Relaxed structures: Pm-3m BaZrO3(100) on Fm-3m PbS(100)

5 cells of BaZrO3(100) on 5 of PbS(100), with [01-2] along [01-3]; the film is strained by +0.2% and +0.2% in the plane and +0.1% along its normal. The learned potential PET-MAD placed the film on the substrate, for up to three pairs of terminations. DFT then relaxed up to 6 Å on each side of the interface, with the rest of the substrate held and the rest of the film rigid, and the same atoms of each slab alone.

The interface (25 Ba, 75 O, 40 Pb, 40 S and 25 Zr atoms), relaxed in r2SCAN+rVV10:
205
Lattice="4.2033 8.4066 0 -8.4066 4.2033 0 0 0 56" pbc="T T F"
Pb -2.097 2.104 6.809
Pb -6.3 6.307 6.809
Pb -2.097 6.307 6.809
Pb 2.106 6.307 6.809
Pb -2.097 10.511 6.809
S -8.4 4.211 6.856
S -4.197 4.211 6.856
S 0.006 4.211 6.856
S -4.197 8.414 6.856
S 0.006 8.414 6.856
S -2.096 2.099 9.587
Pb -4.201 4.201 9.63
Pb 0.003 4.201 9.63
S -6.3 6.302 9.587
S -2.096 6.302 9.587
S 2.107 6.302 9.587
Pb -4.201 8.404 9.63
Pb 0.003 8.404 9.63
S -2.096 10.505 9.587
Pb -4.201 12.607 9.63
S 0 0 12.739
Pb -2.102 2.102 12.739
S -4.203 4.203 12.739
S 0 4.203 12.739
Pb -6.305 6.305 12.739
Pb -2.102 6.305 12.739
Pb 2.102 6.305 12.739
S -4.203 8.407 12.739
S 0 8.407 12.739
Pb -2.102 10.508 12.739
Pb 0 0 15.712
S -2.102 2.102 15.712
Pb -4.203 4.203 15.712
Pb 0 4.203 15.712
S -6.305 6.305 15.712
S -2.102 6.305 15.712
S 2.102 6.305 15.712
Pb -4.203 8.407 15.712
Pb 0 8.407 15.712
S -2.102 10.508 15.712
S 0 0 18.684
Pb -2.102 2.102 18.684
S -4.203 4.203 18.684
S 0 4.203 18.684
Pb -6.305 6.305 18.684
Pb -2.102 6.305 18.684
Pb 2.102 6.305 18.684
S -4.203 8.407 18.684
S 0 8.407 18.684
Pb -2.102 10.508 18.684
Pb 0 0 21.656
S -2.102 2.102 21.656
Pb -4.203 4.203 21.656
Pb 0 4.203 21.656
S -6.305 6.305 21.656
S -2.102 6.305 21.656
S 2.102 6.305 21.656
Pb -4.203 8.407 21.656
Pb 0 8.407 21.656
S -2.102 10.508 21.656
Pb -2.036 2.168 24.68
S -4.198 4.184 24.656
S -0.004 4.221 24.654
Pb -2.169 6.238 24.674
Pb 2.17 6.239 24.674
Pb -6.304 6.304 24.672
S -4.184 8.411 24.652
S 4.185 8.402 24.656
Pb -2.168 10.576 24.68
S 0 8.405 24.805
S -6.302 6.308 27.425
Pb -0.006 8.391 27.399
S -2.015 2.118 27.635
S 2.116 6.226 27.629
S -2.18 6.298 27.626
S -2.11 10.594 27.633
Pb -0.067 0.131 27.666
Pb -4.328 4.136 27.669
Pb 0.131 4.267 27.658
Pb -4.139 8.282 27.662
O 0.365 0.805 30.184
O 0.793 3.848 30.183
O -4.995 4.581 30.182
O -4.57 7.626 30.18
Zr -0.932 2.493 30.372
Zr 2.479 5.151 30.37
Zr -3.268 5.94 30.371
Zr -2.48 11.689 30.373
O -2.101 4.216 30.486
O -4.203 10.521 30.486
Zr 0.001 8.422 30.592
O 1.254 6.764 30.652
O -1.657 7.167 30.65
O 1.656 9.675 30.662
O -1.253 10.077 30.662
Ba -6.304 6.32 32.224
O -0.698 2.518 32.383
Ba -3.79 3 32.408
O -6.709 3.518 32.383
Ba -0.411 5.438 32.406
O -3.502 5.916 32.382
Ba 2.986 8.008 32.407
Ba -2.984 8.831 32.407
O -5.903 9.121 32.382
O -0.002 8.412 32.535
O -2.517 1.289 34.532
Zr -0.827 2.53 34.526
Zr -6.72 3.39 34.526
O -2.102 4.216 34.475
Zr 2.517 5.044 34.526
Zr -3.376 5.903 34.527
O 1.276 6.732 34.536
O -1.687 7.144 34.536
O -1.276 10.106 34.533
O -4.203 10.521 34.475
O 0.413 0.849 34.563
O 0.838 3.802 34.561
O -5.04 4.63 34.561
O -4.618 7.582 34.561
Zr 0 8.42 34.566
O -0.84 2.535 36.613
Ba -3.783 2.956 36.613
O -6.725 3.376 36.613
O 2.522 5.058 36.613
Ba -0.42 5.478 36.613
O -3.362 5.898 36.613
Ba -6.305 6.319 36.613
Ba 2.943 8 36.613
O 0 8.42 36.613
Ba -2.942 8.841 36.613
O 0.421 0.854 38.713
O -2.522 1.274 38.713
Zr -0.84 2.535 38.713
Zr -6.725 3.376 38.713
O 0.841 3.796 38.713
O -2.101 4.217 38.713
O -5.044 4.637 38.713
Zr 2.522 5.058 38.713
Zr -3.362 5.898 38.713
O 1.261 6.739 38.713
O -1.681 7.159 38.713
O -4.623 7.58 38.713
Zr 0 8.42 38.713
O -1.261 10.101 38.713
O -4.203 10.522 38.713
O -0.84 2.535 40.813
Ba -3.783 2.956 40.813
O -6.725 3.376 40.813
O 2.522 5.058 40.813
Ba -0.42 5.478 40.813
O -3.362 5.898 40.813
Ba -6.305 6.319 40.813
Ba 2.943 8 40.813
O 0 8.42 40.813
Ba -2.942 8.841 40.813
O 0.421 0.854 42.913
O -2.522 1.274 42.913
Zr -0.84 2.535 42.913
Zr -6.725 3.376 42.913
O 0.841 3.796 42.913
O -2.101 4.217 42.913
O -5.044 4.637 42.913
Zr 2.522 5.058 42.913
Zr -3.362 5.898 42.913
O 1.261 6.739 42.913
O -1.681 7.159 42.913
O -4.623 7.58 42.913
Zr 0 8.42 42.913
O -1.261 10.101 42.913
O -4.203 10.522 42.913
O -0.84 2.532 44.999
Ba -3.779 2.957 44.975
O -6.725 3.373 44.999
O 2.522 5.054 44.999
Ba -0.416 5.479 44.975
O -3.362 5.895 44.999
Ba -6.301 6.32 44.975
Ba 2.946 8.001 44.975
O 0 8.417 44.999
Ba -2.938 8.842 44.975
O 0.416 0.849 47.122
O -2.522 1.271 47.123
Zr -0.838 2.536 47.15
Zr -6.723 3.377 47.15
O 0.841 3.793 47.123
O -2.106 4.212 47.122
O -5.044 4.634 47.123
Zr 2.524 5.058 47.15
Zr -3.36 5.899 47.15
O 1.257 6.734 47.122
O -1.681 7.156 47.123
O -4.628 7.575 47.122
Zr 0.002 8.421 47.15
O -1.265 10.097 47.122
O -4.203 10.519 47.123
Ba -3.774 2.962 49.034
Ba -0.411 5.484 49.034
Ba -6.296 6.325 49.034
Ba 2.951 8.006 49.034
Ba -2.933 8.847 49.034
O -0.847 2.525 49.188
O -6.732 3.366 49.188
O 2.516 5.047 49.188
O -3.369 5.888 49.188
O -0.006 8.41 49.188

The strained slab of Pm-3m BaZrO3(100) alone (25 Ba, 75 O and 25 Zr atoms), relaxed in r2SCAN+rVV10:
125
Lattice="4.2033 8.4066 0 -8.4066 4.2033 0 0 0 32" pbc="T T F"
O 0.424 0.851 6.619
O -2.517 1.271 6.614
Zr -0.842 2.536 6.642
Zr -6.726 3.377 6.642
O 0.847 3.792 6.615
O -2.098 4.213 6.616
O -5.038 4.634 6.613
Zr 2.522 5.058 6.642
Zr -3.363 5.899 6.642
O 1.265 6.736 6.617
O -1.676 7.156 6.612
O -4.62 7.575 6.618
Zr 0 8.42 6.642
O -1.257 10.099 6.618
O -4.198 10.517 6.612
Ba -3.781 2.959 8.546
Ba -0.418 5.48 8.545
Ba -6.302 6.322 8.545
Ba 2.944 8.003 8.546
Ba -2.94 8.844 8.546
O -0.838 2.534 8.622
O -6.721 3.372 8.622
O 2.527 5.056 8.621
O -3.357 5.894 8.621
O 0.004 8.417 8.621
O 0.417 0.851 10.733
O -2.52 1.271 10.73
Zr -0.842 2.536 10.74
Zr -6.726 3.377 10.74
O 0.844 3.792 10.729
O -2.103 4.214 10.734
O -5.042 4.634 10.73
Zr 2.521 5.059 10.74
Zr -3.363 5.899 10.741
O 1.258 6.735 10.732
O -1.679 7.156 10.731
O -4.625 7.577 10.732
Zr -0.001 8.421 10.74
O -1.263 10.099 10.733
O -4.201 10.519 10.731
O -0.839 2.537 12.812
Ba -3.781 2.957 12.812
O -6.724 3.378 12.812
O 2.524 5.059 12.812
Ba -0.419 5.479 12.812
O -3.361 5.9 12.812
Ba -6.303 6.32 12.812
Ba 2.944 8.001 12.812
O 0.002 8.422 12.812
Ba -2.941 8.842 12.812
O 0.422 0.856 14.912
O -2.52 1.276 14.912
Zr -0.839 2.537 14.912
Zr -6.724 3.378 14.912
O 0.842 3.798 14.912
O -2.1 4.218 14.912
O -5.042 4.639 14.912
Zr 2.524 5.059 14.912
Zr -3.361 5.9 14.912
O 1.263 6.74 14.912
O -1.68 7.161 14.912
O -4.622 7.581 14.912
Zr 0.002 8.422 14.912
O -1.259 10.103 14.912
O -4.202 10.523 14.912
O -0.839 2.537 17.012
Ba -3.781 2.957 17.012
O -6.724 3.378 17.012
O 2.524 5.059 17.012
Ba -0.419 5.479 17.012
O -3.361 5.9 17.012
Ba -6.303 6.32 17.012
Ba 2.944 8.001 17.012
O 0.002 8.422 17.012
Ba -2.941 8.842 17.012
O 0.422 0.856 19.112
O -2.52 1.276 19.112
Zr -0.839 2.537 19.112
Zr -6.724 3.378 19.112
O 0.842 3.798 19.112
O -2.1 4.218 19.112
O -5.042 4.639 19.112
Zr 2.524 5.059 19.112
Zr -3.361 5.9 19.112
O 1.263 6.74 19.112
O -1.68 7.161 19.112
O -4.622 7.581 19.112
Zr 0.002 8.422 19.112
O -1.259 10.103 19.112
O -4.202 10.523 19.112
O -0.839 2.534 21.198
Ba -3.778 2.958 21.175
O -6.724 3.374 21.198
O 2.524 5.056 21.198
Ba -0.415 5.48 21.175
O -3.361 5.896 21.198
Ba -6.3 6.321 21.175
Ba 2.948 8.002 21.175
O 0.002 8.418 21.198
Ba -2.937 8.843 21.175
O 0.418 0.851 23.321
O -2.521 1.273 23.322
Zr -0.837 2.538 23.349
Zr -6.722 3.378 23.349
O 0.842 3.795 23.322
O -2.104 4.214 23.321
O -5.043 4.636 23.322
Zr 2.526 5.059 23.349
Zr -3.359 5.9 23.349
O 1.258 6.736 23.321
O -1.68 7.157 23.322
O -4.626 7.576 23.321
Zr 0.003 8.422 23.349
O -1.264 10.098 23.321
O -4.202 10.52 23.322
Ba -3.773 2.964 25.233
Ba -0.41 5.486 25.233
Ba -6.295 6.326 25.233
Ba 2.953 8.008 25.233
Ba -2.932 8.848 25.233
O -0.846 2.526 25.388
O -6.73 3.367 25.388
O 2.517 5.048 25.388
O -3.368 5.889 25.388
O -0.005 8.411 25.388

The interface (25 Ba, 75 O, 40 Pb, 40 S and 25 Zr atoms), relaxed in r2SCAN+rVV10:
205
Lattice="4.2033 8.4066 0 -8.4066 4.2033 0 0 0 56" pbc="T T F"
Pb -2.097 2.104 6.723
Pb -6.3 6.307 6.723
Pb -2.097 6.307 6.723
Pb 2.106 6.307 6.723
Pb -2.097 10.511 6.723
S -8.4 4.211 6.769
S -4.197 4.211 6.769
S 0.006 4.211 6.769
S -4.197 8.414 6.769
S 0.006 8.414 6.769
S -2.096 2.099 9.5
Pb -4.201 4.201 9.544
Pb 0.003 4.201 9.544
S -6.3 6.302 9.5
S -2.096 6.302 9.5
S 2.107 6.302 9.5
Pb -4.201 8.404 9.544
Pb 0.003 8.404 9.544
S -2.096 10.505 9.5
Pb -4.201 12.607 9.544
S 0 0 12.653
Pb -2.102 2.102 12.653
S -4.203 4.203 12.653
S 0 4.203 12.653
Pb -6.305 6.305 12.653
Pb -2.102 6.305 12.653
Pb 2.102 6.305 12.653
S -4.203 8.407 12.653
S 0 8.407 12.653
Pb -2.102 10.508 12.653
Pb 0 0 15.625
S -2.102 2.102 15.625
Pb -4.203 4.203 15.625
Pb 0 4.203 15.625
S -6.305 6.305 15.625
S -2.102 6.305 15.625
S 2.102 6.305 15.625
Pb -4.203 8.407 15.625
Pb 0 8.407 15.625
S -2.102 10.508 15.625
S 0 0 18.597
Pb -2.102 2.102 18.597
S -4.203 4.203 18.597
S 0 4.203 18.597
Pb -6.305 6.305 18.597
Pb -2.102 6.305 18.597
Pb 2.102 6.305 18.597
S -4.203 8.407 18.597
S 0 8.407 18.597
Pb -2.102 10.508 18.597
Pb 0 0 21.569
S -2.102 2.102 21.569
Pb -4.203 4.203 21.569
Pb 0 4.203 21.569
S -6.305 6.305 21.569
S -2.102 6.305 21.569
S 2.102 6.305 21.569
Pb -4.203 8.407 21.569
Pb 0 8.407 21.569
S -2.102 10.508 21.569
S -4.211 4.203 24.526
Pb 2.091 6.302 24.507
Pb -2.173 2.17 24.662
S 0.018 4.189 24.674
Pb -6.246 6.24 24.66
Pb -2.174 6.237 24.666
S -4.197 8.431 24.667
S -0.022 8.383 24.672
S 4.174 8.419 24.664
Pb -2.041 10.572 24.655
Pb 0.207 4.087 27.428
S 2.09 6.305 27.369
Pb -0.117 8.189 27.414
Pb 3.971 8.505 27.399
Pb -4.106 8.624 27.41
S -2.087 2.179 27.493
S -6.329 6.23 27.501
S -2.19 6.326 27.496
S -2.036 10.489 27.496
Pb -4.235 4.203 27.987
O -4.263 4.204 30.291
O 1.456 3.514 30.534
O -0.754 6.871 30.541
O 2.601 9.094 30.54
O -3.565 9.944 30.536
Ba -1.299 3.749 30.634
Ba -7.241 4.672 30.634
Ba 2.037 6.313 30.601
Ba -3.807 7.176 30.636
Ba -0.542 9.644 30.633
O -5.53 5.875 32.448
O -3.01 2.539 32.455
Zr 1.607 3.386 32.546
Zr -4.269 4.206 32.545
O -2.603 5.468 32.455
Zr -0.887 6.735 32.549
Zr 2.459 9.232 32.546
Zr -3.45 10.086 32.547
O -1.735 11.354 32.455
O -0.066 2.102 32.6
O -2.168 8.409 32.599
O 0.328 5.046 32.681
O 3.739 7.565 32.677
O 0.775 8.013 32.681
O -5.112 8.804 32.668
O -4.271 4.207 34.615
O -1.742 0.89 34.695
O 1.612 3.316 34.693
Ba -1.298 3.777 34.708
Ba -7.243 4.636 34.707
Ba 2.034 6.309 34.702
O -0.956 6.733 34.696
Ba -3.841 7.178 34.708
Ba -0.495 9.641 34.708
O -3.383 10.083 34.694
O -0.067 2.104 36.77
O -3.01 2.525 36.77
Zr 1.614 3.365 36.77
Zr -4.27 4.206 36.77
O 0.353 5.046 36.77
O -2.589 5.467 36.77
O -5.531 5.887 36.77
Zr -0.908 6.728 36.77
O 3.716 7.569 36.77
O 0.773 7.989 36.77
O -2.169 8.409 36.77
O -5.111 8.829 36.77
Zr 2.455 9.25 36.77
Zr -3.43 10.091 36.77
O -1.748 11.351 36.77
O 1.614 3.365 38.87
Ba -1.328 3.785 38.87
O -4.27 4.206 38.87
Ba -7.213 4.626 38.87
Ba 2.034 6.308 38.87
O -0.908 6.728 38.87
Ba -3.85 7.148 38.87
O 2.455 9.25 38.87
Ba -0.487 9.67 38.87
O -3.43 10.091 38.87
O -0.067 2.104 40.969
O -3.01 2.525 40.969
Zr 1.614 3.365 40.969
Zr -4.27 4.206 40.969
O 0.353 5.046 40.969
O -2.589 5.467 40.969
O -5.531 5.887 40.969
Zr -0.908 6.728 40.969
O 3.716 7.569 40.969
O 0.773 7.989 40.969
O -2.169 8.409 40.969
O -5.111 8.829 40.969
Zr 2.455 9.25 40.969
Zr -3.43 10.091 40.969
O -1.748 11.351 40.969
O 1.614 3.365 43.069
Ba -1.328 3.785 43.069
O -4.27 4.206 43.069
Ba -7.213 4.626 43.069
Ba 2.034 6.308 43.069
O -0.908 6.728 43.069
Ba -3.85 7.148 43.069
O 2.455 9.25 43.069
Ba -0.487 9.67 43.069
O -3.43 10.091 43.069
O -3.011 2.522 45.149
Zr 1.61 3.364 45.142
Zr -4.274 4.204 45.142
O 0.352 5.045 45.149
O -5.533 5.885 45.149
Zr -0.912 6.726 45.142
O 3.714 7.566 45.149
O -2.17 8.407 45.149
Zr 2.451 9.248 45.142
Zr -3.434 10.089 45.142
O -0.066 2.102 45.152
O -2.588 5.464 45.152
O 0.774 7.986 45.152
O -5.11 8.827 45.152
O -1.748 11.349 45.152
O 1.617 3.362 47.261
Ba -1.33 3.785 47.338
O -4.267 4.203 47.261
Ba -7.215 4.626 47.338
Ba 2.033 6.307 47.338
O -0.904 6.725 47.261
Ba -3.852 7.147 47.338
O 2.458 9.247 47.261
Ba -0.489 9.669 47.338
O -3.426 10.088 47.261
Zr 1.609 3.362 49.241
Zr -4.275 4.203 49.241
Zr -0.912 6.725 49.241
Zr 2.45 9.247 49.241
Zr -3.434 10.087 49.241
O -0.063 2.1 49.269
O -3.006 2.522 49.265
O 0.356 5.044 49.265
O -2.585 5.463 49.269
O -5.529 5.884 49.265
O 3.719 7.566 49.265
O 0.778 7.985 49.269
O -2.166 8.406 49.265
O -5.107 8.826 49.269
O -1.744 11.348 49.269

The strained slab of Pm-3m BaZrO3(100) alone (25 Ba, 75 O and 25 Zr atoms), relaxed in r2SCAN+rVV10:
125
Lattice="4.2033 8.4066 0 -8.4066 4.2033 0 0 0 32" pbc="T T F"
O 1.606 3.366 6.617
O -4.278 4.192 6.617
O -0.907 6.712 6.617
O 2.453 9.238 6.618
O -3.432 10.089 6.617
Ba -1.328 3.8 6.768
Ba -7.219 4.633 6.769
Ba 2.027 6.319 6.766
Ba -3.855 7.16 6.77
Ba -0.491 9.688 6.769
O -0.07 2.105 8.686
O -3.012 2.527 8.685
Zr 1.611 3.37 8.655
Zr -4.274 4.21 8.655
O 0.349 5.048 8.692
O -2.594 5.469 8.684
O -5.535 5.89 8.681
Zr -0.911 6.732 8.655
O 3.713 7.57 8.689
O 0.769 7.991 8.687
O -2.173 8.411 8.681
O -5.114 8.83 8.686
Zr 2.451 9.254 8.655
Zr -3.434 10.095 8.656
O -1.752 11.352 8.689
O 1.612 3.365 10.8
Ba -1.333 3.788 10.831
O -4.274 4.208 10.8
Ba -7.217 4.629 10.831
Ba 2.03 6.31 10.83
O -0.913 6.73 10.8
Ba -3.854 7.151 10.832
O 2.451 9.251 10.801
Ba -0.492 9.673 10.831
O -3.433 10.089 10.8
O -0.071 2.107 12.888
O -3.013 2.527 12.888
Zr 1.61 3.368 12.888
Zr -4.274 4.208 12.888
O 0.349 5.049 12.888
O -2.593 5.469 12.888
O -5.535 5.89 12.888
Zr -0.912 6.73 12.888
O 3.712 7.571 12.888
O 0.77 7.991 12.888
O -2.173 8.412 12.888
O -5.115 8.832 12.888
Zr 2.451 9.252 12.888
Zr -3.434 10.093 12.888
O -1.752 11.354 12.888
O 1.61 3.368 14.988
Ba -1.332 3.788 14.988
O -4.274 4.208 14.988
Ba -7.217 4.629 14.988
Ba 2.031 6.31 14.988
O -0.912 6.73 14.988
Ba -3.854 7.151 14.988
O 2.451 9.252 14.988
Ba -0.491 9.673 14.988
O -3.434 10.093 14.988
O -0.071 2.107 17.088
O -3.013 2.527 17.088
Zr 1.61 3.368 17.088
Zr -4.274 4.208 17.088
O 0.349 5.049 17.088
O -2.593 5.469 17.088
O -5.535 5.89 17.088
Zr -0.912 6.73 17.088
O 3.712 7.571 17.088
O 0.77 7.991 17.088
O -2.173 8.412 17.088
O -5.115 8.832 17.088
Zr 2.451 9.252 17.088
Zr -3.434 10.093 17.088
O -1.752 11.354 17.088
O 1.61 3.368 19.188
Ba -1.332 3.788 19.188
O -4.274 4.208 19.188
Ba -7.217 4.629 19.188
Ba 2.031 6.31 19.188
O -0.912 6.73 19.188
Ba -3.854 7.151 19.188
O 2.451 9.252 19.188
Ba -0.491 9.673 19.188
O -3.434 10.093 19.188
O -0.07 2.104 21.27
O -3.015 2.525 21.267
Zr 1.606 3.366 21.26
Zr -4.278 4.207 21.26
O 0.348 5.047 21.267
O -2.592 5.467 21.27
O -5.537 5.888 21.267
Zr -0.915 6.729 21.26
O 3.71 7.569 21.267
O 0.77 7.989 21.27
O -2.174 8.41 21.267
O -5.114 8.83 21.27
Zr 2.447 9.251 21.26
Zr -3.437 10.091 21.26
O -1.752 11.352 21.27
O 1.614 3.365 23.379
O -4.271 4.206 23.379
O -0.908 6.728 23.379
O 2.454 9.25 23.379
O -3.43 10.091 23.379
Ba -1.334 3.787 23.456
Ba -7.218 4.628 23.456
Ba 2.029 6.31 23.456
Ba -3.856 7.15 23.456
Ba -0.493 9.672 23.456
O -0.067 2.103 25.388
O -3.01 2.524 25.384
Zr 1.606 3.365 25.36
Zr -4.279 4.205 25.36
O 0.352 5.046 25.384
O -2.589 5.465 25.388
O -5.532 5.887 25.384
Zr -0.916 6.727 25.36
O 3.715 7.568 25.384
O 0.774 7.987 25.388
O -2.17 8.409 25.384
O -5.111 8.828 25.388
Zr 2.446 9.249 25.36
Zr -3.438 10.09 25.36
O -1.748 11.35 25.388
